Relaxed structures from a DFT study of a single Co adatom on Co(0001) with Si in a quarter of its top layer

They can include metastable forms and reference structures, such as a clean host or a free molecule. Learned potentials proposed many of the starting structures, and made any amorphous part.

A clean slab (Co60Si4, net moment 107.2 μB), relaxed in r2SCAN+rVV10 with the first 32 atoms held:
64
Lattice="9.8556 0 0 4.9278 8.5352 0 0 0 21.5" pbc="T T F"
Co 0 0 2
Co 2.464 0 2
Co 4.928 0 2
Co 7.392 0 2
Co 1.232 2.134 2
Co 3.696 2.134 2
Co 6.16 2.134 2
Co 8.624 2.134 2
Co 2.464 4.268 2
Co 4.928 4.268 2
Co 7.392 4.268 2
Co 9.856 4.268 2
Co 3.696 6.401 2
Co 6.16 6.401 2
Co 8.624 6.401 2
Co 11.088 6.401 2
Co 2.464 1.423 4.003
Co 4.928 1.423 4.003
Co 7.392 1.423 4.003
Co 9.856 1.423 4.003
Co 3.696 3.556 4.003
Co 6.16 3.556 4.003
Co 8.624 3.556 4.003
Co 11.088 3.556 4.003
Co 4.928 5.69 4.003
Co 7.392 5.69 4.003
Co 9.856 5.69 4.003
Co 12.319 5.69 4.003
Co 6.16 7.824 4.003
Co 8.624 7.824 4.003
Co 11.088 7.824 4.003
Co 13.551 7.824 4.003
Co 0 0 6.011
Co 2.464 0.001 6.01
Co 4.928 0 6.011
Co 7.392 0.001 6.01
Co 1.233 2.133 6.01
Co 3.695 2.133 6.01
Co 6.161 2.133 6.01
Co 8.623 2.133 6.01
Co 2.464 4.268 6.011
Co 4.928 4.269 6.01
Co 7.392 4.268 6.011
Co 9.856 4.269 6.01
Co 3.697 6.401 6.01
Co 6.159 6.401 6.01
Co 8.625 6.401 6.01
Co 11.086 6.401 6.01
Co 4.928 1.431 7.98
Co 9.856 1.431 7.98
Co 3.703 3.552 7.98
Co 6.152 3.552 7.98
Co 8.631 3.552 7.98
Co 11.08 3.552 7.98
Co 7.392 5.699 7.98
Co 12.32 5.699 7.98
Co 6.167 7.819 7.98
Co 8.616 7.819 7.98
Co 11.095 7.819 7.98
Co 13.544 7.819 7.98
Si 2.464 1.423 8.082
Si 7.392 1.423 8.082
Si 4.928 5.69 8.082
Si 9.856 5.69 8.082

A clean slab (Co60Si4, net moment 101.9 μB), relaxed in RPBE with the first 32 atoms held:
64
Lattice="10.0624 0 0 5.0312 8.7143 0 0 0 21.9511" pbc="T T F"
Co 0 0 2.042
Co 2.516 0 2.042
Co 5.031 0 2.042
Co 7.547 0 2.042
Co 1.258 2.179 2.042
Co 3.773 2.179 2.042
Co 6.289 2.179 2.042
Co 8.805 2.179 2.042
Co 2.516 4.357 2.042
Co 5.031 4.357 2.042
Co 7.547 4.357 2.042
Co 10.062 4.357 2.042
Co 3.773 6.536 2.042
Co 6.289 6.536 2.042
Co 8.805 6.536 2.042
Co 11.32 6.536 2.042
Co 2.516 1.452 4.087
Co 5.031 1.452 4.087
Co 7.547 1.452 4.087
Co 10.062 1.452 4.087
Co 3.773 3.631 4.087
Co 6.289 3.631 4.087
Co 8.805 3.631 4.087
Co 11.32 3.631 4.087
Co 5.031 5.809 4.087
Co 7.547 5.809 4.087
Co 10.062 5.809 4.087
Co 12.578 5.809 4.087
Co 6.289 7.988 4.087
Co 8.805 7.988 4.087
Co 11.32 7.988 4.087
Co 13.836 7.988 4.087
Co 0 0 6.141
Co 2.516 0 6.138
Co 5.031 0 6.141
Co 7.547 0 6.138
Co 1.258 2.179 6.138
Co 3.774 2.179 6.138
Co 6.289 2.179 6.138
Co 8.805 2.179 6.138
Co 2.516 4.357 6.141
Co 5.031 4.357 6.138
Co 7.547 4.357 6.141
Co 10.062 4.357 6.138
Co 3.773 6.536 6.138
Co 6.289 6.536 6.138
Co 8.804 6.536 6.138
Co 11.32 6.536 6.138
Co 5.031 1.454 8.139
Co 10.062 1.454 8.139
Co 3.775 3.63 8.139
Co 6.287 3.63 8.139
Co 8.806 3.63 8.139
Co 11.319 3.63 8.139
Co 7.547 5.811 8.139
Co 12.578 5.811 8.139
Co 6.291 7.987 8.139
Co 8.803 7.987 8.139
Co 11.322 7.987 8.139
Co 13.834 7.987 8.139
Si 2.516 1.452 8.191
Si 7.547 1.452 8.191
Si 5.031 5.809 8.191
Si 10.062 5.809 8.191
